Relaxed surfaces of PdTi5Si12O36 (C2)

Miller indices refer to the conventional cell with roughly a = 16.5 Å, b = 8.7 Å, c = 9.2 Å, beta = 110.3°. A slab's termination, or an adsorbate's site, needn't be the most stable one. Unless it was free, the lattice is the bulk crystal's, which may come from another functional.

A (10-1) slab (108 O, 3 Pd, 36 Si and 15 Ti atoms), relaxed in r2SCAN with the first 71 atoms held:
162
Lattice="8.7009 0 0 0 15.9465 0 0 0 28.0552" pbc="T T F"
O 5.02 5.248 11.646
O 3.723 2.644 11.668
O 3.695 7.947 11.666
O 4.957 10.646 11.667
O 3.75 13.29 11.69
O 4.967 15.932 11.677
O 0.069 1.01 11.917
O 6.453 2.248 11.868
O 8.647 3.665 11.889
O 2.232 4.93 11.858
O 8.689 6.315 11.87
O 8.683 8.97 11.882
O 2.263 10.234 11.89
O 0.06 11.638 11.894
O 6.48 12.911 11.867
O 8.68 14.312 11.905
O 2.274 15.573 11.868
O 6.378 7.72 11.952
Si 7.969 2.315 12.428
Si 0.705 4.985 12.416
Si 7.923 7.64 12.397
Si 0.733 10.28 12.435
Si 8.002 12.956 12.418
Si 0.769 15.607 12.442
Si 3.619 2.631 13.313
Si 5.12 5.285 13.298
Si 3.651 7.937 13.323
Si 5.084 10.613 13.306
Si 3.573 13.252 13.344
Si 5.056 15.907 13.324
O 4.419 3.936 13.824
O 4.329 6.58 13.835
O 4.411 9.255 13.846
O 2.027 13.173 13.789
O 6.582 0.016 13.883
O 4.296 1.281 13.852
O 2.103 2.698 13.873
O 6.625 5.32 13.873
O 2.129 7.981 13.873
O 6.613 10.658 13.85
O 4.332 11.923 13.858
O 4.338 14.577 13.871
O 8.074 2.302 14.073
O 0.616 4.96 14.063
O 8.1 7.603 14.051
O 0.606 10.247 14.073
O 8.045 12.946 14.075
O 0.67 15.645 14.094
Ti 7.755 0.671 15.113
Ti 0.942 3.318 15.14
Ti 7.786 5.955 15.124
Ti 0.942 8.592 15.108
Ti 7.755 11.239 15.135
Pd 0.8 13.928 15.124
O 0.606 1.663 16.175
O 8.1 4.307 16.197
O 0.616 6.95 16.185
O 8.074 9.608 16.176
O 0.67 12.212 16.154
O 8.045 14.911 16.173
O 6.613 1.252 16.398
O 4.411 2.655 16.402
O 2.129 3.929 16.375
O 4.329 5.33 16.413
O 6.625 6.591 16.375
O 4.419 7.974 16.425
O 2.103 9.212 16.375
O 4.296 10.629 16.397
O 6.582 11.894 16.366
O 4.338 13.279 16.378
O 4.332 15.934 16.39
O 4.014 12.086 7.049
O 4.056 1.455 7.082
O 4.707 4.143 7.125
O 4.064 6.827 7.129
O 4.715 9.453 7.054
O 4.714 14.733 7.062
O 6.546 2.155 7.294
O 2.224 4.839 7.313
O 6.563 7.423 7.335
O 2.195 10.063 7.286
O 6.528 12.73 7.278
O 2.22 15.412 7.286
Si 3.7 10.604 7.647
Si 5.016 13.242 7.645
Si 5.028 2.64 7.676
Si 3.735 5.338 7.691
Si 5.08 7.996 7.677
Si 3.736 15.909 7.658
O 8.63 0.275 8.056
O 0.144 2.934 8.078
O 8.625 10.897 8.076
O 0.116 13.561 8.059
Si 7.8 1.676 8.247
O 8.654 5.596 8.151
O 0.092 8.236 8.178
Si 7.786 12.294 8.244
Si 0.961 14.955 8.243
Si 0.983 4.33 8.275
Si 0.946 9.627 8.274
Si 7.76 6.96 8.359
O 4.021 0.119 9.286
O 4.751 2.795 9.302
O 3.977 5.557 9.335
O 4.926 8.341 9.298
O 3.964 10.803 9.273
O 4.741 13.413 9.275
O 6.95 1.305 9.599
O 1.866 3.941 9.594
O 1.824 9.3 9.617
O 6.944 11.954 9.605
O 1.799 14.604 9.604
O 6.96 6.414 9.691
Ti 5.434 1.524 10.569
Ti 3.326 4.213 10.628
Pd 5.262 6.878 10.558
Ti 3.319 9.566 10.592
Ti 5.435 12.193 10.582
Ti 3.309 14.828 10.593
O 2.021 14.71 16.404
Si 3.55 14.607 16.844
Si 5.095 1.296 16.904
Si 3.646 3.968 16.894
Si 5.125 6.629 16.904
Si 3.606 9.279 16.898
Si 5.066 11.949 16.881
Si 0.775 1.64 17.85
Si 0.787 12.255 17.841
Si 7.883 4.244 17.85
Si 0.69 6.916 17.864
Si 7.927 9.601 17.856
Si 7.969 14.914 17.868
O 6.336 4.073 18.253
O 0.049 10.907 18.341
O 0.07 0.279 18.366
O 8.683 2.946 18.388
O 8.594 5.604 18.398
O 8.629 8.247 18.377
O 8.681 13.555 18.352
O 5.051 1.25 18.526
O 2.261 1.703 18.485
O 2.176 6.938 18.51
O 3.619 9.254 18.528
O 6.456 9.636 18.537
O 5.05 11.919 18.512
O 2.247 12.277 18.526
O 3.645 14.576 18.491
O 6.493 14.943 18.53
O 3.584 3.945 18.56
O 5.079 6.646 18.556
Pd 5.005 4.815 19.531
Ti 3.754 2.009 19.64
Ti 3.639 7.292 19.64
Ti 4.944 9.946 19.633
Ti 3.742 12.633 19.613
Ti 4.967 15.295 19.584
O 4.771 3.232 20.58
O 4.646 8.504 20.647
O 3.986 11.185 20.634
O 4.723 13.859 20.615
O 4.006 0.577 20.657
O 3.762 5.841 20.654

A (100) slab (72 O, 2 Pd, 24 Si and 10 Ti atoms), relaxed in r2SCAN:
108
Lattice="8.7009 0 0 0 9.2387 0 0 0 30.1251" pbc="T T F"
O 8.165 1.802 7.297
O 4.892 6.422 7.331
O 6.403 3.963 7.64
O 6.668 8.578 7.641
O 4.354 0.426 8.241
Si 7.574 0.558 8.17
Si 5.489 5.178 8.188
O 0.011 5.016 8.259
Ti 7.953 3.305 8.367
Ti 5.101 7.949 8.391
O 4.309 4.427 8.99
O 0.096 9.087 8.96
O 6.616 1.505 9.2
O 6.468 6.108 9.211
Si 5.084 1 9.61
Si 7.993 5.617 9.612
O 0.726 2.181 9.742
O 3.663 6.764 9.824
Si 0.891 0.586 10.163
O 1.94 4.65 10.18
Si 3.464 5.151 10.171
O 5.251 8.717 10.235
O 7.779 4.11 10.285
O 2.38 9.235 10.291
O 4.42 2.022 10.657
O 8.631 6.622 10.687
Pd 0.773 3.469 11.23
Ti 3.441 8.064 11.234
O 0.118 0.287 11.551
O 4.211 4.868 11.585
Si 3.679 1.9 12.128
O 2.16 2.411 12.148
Si 0.661 6.472 12.148
O 2.157 7.065 12.055
O 8.091 2.62 12.446
O 3.81 0.293 12.534
O 4.887 7.232 12.46
O 0.597 4.892 12.631
Si 8.066 1 12.775
Si 4.981 5.62 12.782
O 6.558 0.431 12.9
O 6.501 5.067 12.919
O 4.502 2.677 13.291
O 8.582 7.277 13.31
Ti 7.742 4.068 13.808
Ti 5.289 8.68 13.755
O 0.088 0.809 14.197
O 4.26 5.413 14.206
O 6.673 2.9 14.687
O 6.372 7.535 14.672
Si 5.129 2.419 14.757
Si 7.907 7.049 14.767
O 0.614 3.265 15.016
O 3.703 7.874 14.984
O 4.964 0.824 15.109
O 8.053 5.454 15.141
O 2.323 1.19 15.438
Si 0.778 1.67 15.368
Si 3.557 6.279 15.359
O 2.022 5.793 15.453
O 4.438 3.281 15.928
O 8.611 7.915 15.92
Ti 3.391 0.022 16.317
Ti 0.939 4.648 16.37
O 0.152 1.413 16.834
O 4.232 6.051 16.815
O 2.207 3.659 17.225
O 2.15 8.261 17.206
Si 0.63 7.708 17.343
Si 3.716 3.089 17.35
O 4.947 8.436 17.494
O 8.161 3.796 17.591
O 3.741 1.469 17.679
O 0.537 6.096 17.665
O 6.511 1.678 17.978
Si 8.029 2.189 17.997
Si 5.011 6.856 17.977
O 6.507 6.263 18.07
O 8.562 8.46 18.54
O 4.468 3.802 18.574
Pd 5.124 0.621 18.895
Ti 7.791 5.264 18.892
O 4.28 6.706 19.438
O 0.069 2.067 19.468
O 6.73 4.093 19.834
O 3.429 9.218 19.841
O 0.9 4.611 19.89
O 6.29 8.678 19.945
Si 5.241 3.504 19.963
Si 7.814 8.178 19.954
O 8.013 6.564 20.301
O 5.077 1.908 20.383
Si 0.733 3.089 20.515
Si 3.643 7.711 20.514
O 2.265 2.585 20.926
O 2.118 7.22 20.914
O 8.659 8.901 21.135
O 4.447 4.241 21.166
Ti 0.751 5.379 21.734
Ti 3.603 0.784 21.758
O 0.003 3.663 21.884
Si 1.139 8.15 21.937
O 4.361 8.312 21.867
Si 3.224 3.532 21.955
O 2.053 0.127 22.486
O 2.317 4.75 22.484
O 3.815 2.287 22.828
O 0.541 6.906 22.794

A (11-1) slab (72 O, 2 Pd, 24 Si and 10 Ti atoms), relaxed in r2SCAN with the first 42 atoms held:
108
Lattice="9.3673 0 0 -2.4882 10.6648 0 0 0 26.7312" pbc="T T F"
O 1.894 1.135 11.085
O -0.088 2.901 11.09
O 5.294 6.46 11.103
O 1.348 9.996 11.068
O 7.326 4.719 11.154
O 3.365 8.269 11.176
Si 2.953 0.324 11.981
Si 8.388 3.869 12.014
Si 4.44 7.447 12.045
O 8.981 0.526 12.176
O 4.972 4.058 12.153
O 1.044 7.62 12.172
O 3.972 1.374 12.691
Ti 5.596 2.199 12.681
O 0.027 4.92 12.736
Ti 1.607 5.808 12.665
O 5.442 8.508 12.729
Ti 7.056 9.352 12.696
O 7.565 2.905 13.06
O 3.572 6.537 13.12
O -0.35 10.045 13.06
O 6.456 0.716 13.633
O 2.501 4.249 13.611
O -1.457 7.838 13.667
Pd 4.413 4.905 13.93
O 6.187 5.748 13.885
Ti 8.453 1.418 14.021
O 0.686 2.283 14.018
Ti 0.504 8.539 14.042
O 2.113 9.401 13.998
O 1.08 6.705 14.52
O 6.516 10.24 14.534
O 5.132 3.139 14.551
Si 1.691 3.334 14.73
Si 7.06 6.837 14.688
Si 3.137 10.439 14.7
O 4.781 0.787 15.631
O 2.768 2.502 15.574
O 0.811 4.327 15.64
O -1.214 6.065 15.592
O 6.176 7.837 15.605
O 4.196 9.598 15.562
O 0.308 6.824 7.231
O 5.627 10.28 7.246
O 4.295 3.295 7.294
O 2.11 1.512 7.48
O 7.421 5.04 7.5
O 3.445 8.544 7.515
Pd 0.471 0.435 7.803
Ti 5.956 3.91 7.943
Ti 1.958 7.448 7.913
Si 3.255 2.413 8.232
Si -0.749 5.957 8.161
Si 4.617 9.442 8.238
O -1.334 9.416 8.344
O 6.628 2.334 8.449
O 2.647 5.886 8.425
O 0.232 4.976 9.043
O 4.223 1.447 9.12
O -1.525 7.009 9.148
O 5.609 8.5 9.131
O 2.412 3.402 9.215
O 3.814 10.468 9.217
Si 5.807 1.309 9.443
Si 1.813 4.875 9.421
Si 7.202 8.461 9.428
O 9.062 0.881 9.495
O 5.327 4.47 9.512
O 1.354 7.993 9.497
Si 0.309 1.349 10.934
O 6.07 1.795 10.978
Si 5.746 4.939 10.998
O 2.048 5.365 10.959
Si 1.782 8.465 10.98
O -1.884 8.918 10.966
O 8.011 1.876 15.729
O 3.835 5.476 15.708
Si 0.372 5.863 15.738
O 0.103 9.016 15.749
Si 5.78 9.378 15.727
Si 4.353 2.322 15.758
O 4.77 2.763 17.245
Si 4.267 5.928 17.202
O 0.818 6.338 17.213
O 6.221 9.834 17.21
Si 8.235 2.358 17.279
Si 0.343 9.494 17.299
O 2.25 0.303 17.544
O 7.643 3.825 17.53
O 3.722 7.406 17.543
O 5.853 5.795 17.56
O 0.448 2.275 17.656
O 1.924 9.394 17.671
O 7.41 1.307 18.244
O 3.448 4.901 18.223
O -0.491 8.456 18.268
Si 1.441 1.314 18.544
Si 6.836 4.869 18.493
Si 2.912 8.408 18.542
Ti 4.117 3.363 18.796
Ti 0.179 6.887 18.782
Ti 5.604 10.416 18.781
O 2.621 2.242 19.224
O -1.34 5.795 19.166
O 4.106 9.325 19.227
O 0.378 0.41 19.444
O 5.777 4.013 19.441
O 1.841 7.521 19.449

A (310) slab (108 O, 3 Pd, 36 Si and 15 Ti atoms), relaxed in r2SCAN with the first 54 atoms held:
162
Lattice="9.2387 0 0 -2.8776 15.1946 0 0 0 27.6163" pbc="T T F"
O 7.285 4.318 11.829
O 3.262 9.405 11.846
O -0.774 14.372 11.805
Si 5.672 4.413 12.162
Si 1.656 9.463 12.191
Si -2.378 14.489 12.198
O 6.708 0.345 12.415
O 2.686 5.391 12.39
O -1.357 10.493 12.381
O 1.744 13.421 12.862
O 0.259 0.681 12.979
O 0.527 3.275 13.034
O 5.446 5.784 12.979
O 5.735 8.379 13.048
O 1.403 10.824 13.008
O 5.139 3.192 13.095
O 1.134 8.233 13.114
O 6.308 13.278 13.105
Pd 0.606 15.002 13.118
Ti -0.544 4.739 13.17
Ti 4.634 9.828 13.21
O 2.674 1.666 13.393
O 7.875 6.713 13.418
O 3.818 11.765 13.448
Si 2.195 12.084 13.637
Si 1.055 1.884 13.673
Si 6.267 6.981 13.663
Si 6.467 0.373 14.006
Si 2.433 5.462 13.976
Si -1.583 10.559 13.976
O 0.827 5.738 14.191
O 6.043 10.808 14.218
O 4.864 0.662 14.296
Ti 0.008 7.686 14.426
Ti 4.082 2.65 14.476
O 7.593 4.193 14.521
Ti 5.225 12.738 14.467
O 2.955 4.065 14.619
O -1.05 9.158 14.607
O 3.562 9.251 14.562
O -0.759 11.779 14.621
O 4.143 14.193 14.64
O -0.532 14.475 14.63
O 7.275 1.59 14.679
O 3.258 6.658 14.668
O 1.971 12.147 15.238
O 0.832 1.949 15.265
O 6.053 7.003 15.262
Si -0.984 13.158 15.438
Si 7.061 2.987 15.459
Si 3.035 8.028 15.482
O 5.453 3.075 15.811
O 1.415 8.171 15.807
O 6.633 13.172 15.808
O 2.414 6.539 7.445
O 6.471 1.664 7.509
O -1.574 11.769 7.484
O 0.544 2.684 7.979
O 1.73 12.813 7.97
O 5.635 7.808 8.069
O 4.639 5.489 8.346
Ti 8.033 2.153 8.473
Si 1.203 6.516 8.494
Ti -0.011 12.25 8.456
O 8.596 0.451 8.568
Si 5.281 1.535 8.59
O 0.434 7.945 8.582
O 0.57 10.554 8.563
Si 6.46 11.653 8.551
O 5.632 13.043 8.587
O 4.177 0.35 8.713
O 4.445 2.914 8.654
O 0.082 5.374 8.685
O 5.335 10.499 8.709
Pd 3.833 7.182 8.786
O -1.245 14.107 8.922
O 6.82 3.952 8.972
O 2.813 9.02 9.026
Si 5.187 4.258 9.172
Si 1.166 9.231 9.219
Si 6.373 14.341 9.192
Si 1.116 2.74 9.523
Si 2.288 12.895 9.522
Si 6.322 7.808 9.572
O 2.143 6.475 9.943
O 1.861 1.363 9.972
O 6.23 1.426 9.987
Ti 8.092 4.937 10.011
O 7.092 6.44 9.981
Ti 4.103 10.076 10.024
O 3.034 11.52 9.979
O -1.836 11.562 9.953
Ti 0.026 15.082 9.979
O -0.409 2.902 10.148
O 0.749 13.047 10.115
O 2.063 3.898 10.164
O 7.275 8.984 10.173
O 3.225 14.054 10.167
O 4.856 7.967 10.314
O 4.898 4.435 10.761
O 0.868 9.366 10.8
O 6.11 14.441 10.785
Si 5.896 0.214 11.037
Si 1.843 5.253 11.023
Si 7.053 10.36 11.013
O 4.292 0.414 11.379
O 0.259 5.398 11.39
O 5.462 10.496 11.396
O 3.269 1.965 16.248
O -0.772 6.949 16.205
O 4.413 12.071 16.24
Si 1.678 2.069 16.638
Si 6.881 7.098 16.641
Si 2.817 12.213 16.61
O 7.841 3.041 16.849
O 3.789 8.08 16.88
O -0.233 13.118 16.856
O 1.465 3.415 17.515
O 3.928 4.424 17.525
O 1.715 5.98 17.489
O 6.661 8.465 17.486
O -0.143 9.502 17.464
O 2.615 13.566 17.486
O 5.09 14.552 17.499
O 5.692 0.914 17.649
Pd 0.568 7.575 17.553
Ti 5.804 12.511 17.619
O 1.352 0.837 17.671
Ti 4.632 2.39 17.653
O 6.579 5.891 17.685
O 2.481 10.987 17.655
O 6.833 11.011 17.667
Si 2.367 4.646 18.104
Si -1.674 9.64 18.135
Si 3.556 14.733 18.109
Si 7.562 3.148 18.438
Si -0.529 13.251 18.433
Si 3.495 8.169 18.465
O 5.938 3.368 18.697
O -2.151 13.485 18.685
O 1.872 8.43 18.774
O 4.549 12.052 18.926
O 3.403 1.908 18.96
O 8.333 4.427 19.038
O 4.226 9.489 19.046
O 0.221 14.54 19.046
Si 2.281 0.745 19.081
O 8.196 1.824 19.058
Si 7.534 5.838 19.1
O 4.195 6.897 19.101
O -0.624 7.046 19.084
Si 3.426 10.895 19.057
O 0.098 11.929 19.07
Ti 8.754 0.129 19.168
Ti 4.723 5.183 19.188
Ti 0.678 10.243 19.199
O 2.952 4.694 19.658
O -1.073 9.703 19.664
O 4.127 14.788 19.658
O 1.075 0.611 20.146
O 6.307 5.678 20.147
O 2.229 10.769 20.141
